Relaxed crystal structures

FeCo4Ga (P3m1), relaxed in r2SCAN:
{"group": "P3m1", "cell": {"a": 4.013, "c": 4.922}, "sites": [["Ga", "1a", 0, 0, 0], ["Co", "1c", "2/3", "1/3", 0.1717], ["Fe", "1b", "1/3", "2/3", 0.3252], ["Co", "1a", 0, 0, 0.501], ["Co", "1c", "2/3", "1/3", 0.6649], ["Co", "1b", "1/3", "2/3", 0.8216]]}

ZrFeSi (Pnma), relaxed in r2SCAN:
{"group": "Pnma", "cell": {"a": 6.602, "b": 3.656, "c": 7.658}, "sites": [["Zr", "4c", 0.0326, 0.25, 0.6772], ["Fe", "4c", 0.1301, 0.25, 0.0596], ["Si", "4c", 0.7652, 0.25, 0.1248]]}

ZrFeSi (Pnma), no spin, relaxed in r2SCAN:
{"group": "Pnma", "cell": {"a": 6.448, "b": 4.003, "c": 6.846}, "sites": [["Zr", "4c", -0.0138, 0.25, 0.6975], ["Fe", "4c", 0.1528, 0.25, 0.0616], ["Si", "4c", 0.7942, 0.25, 0.1062]]}
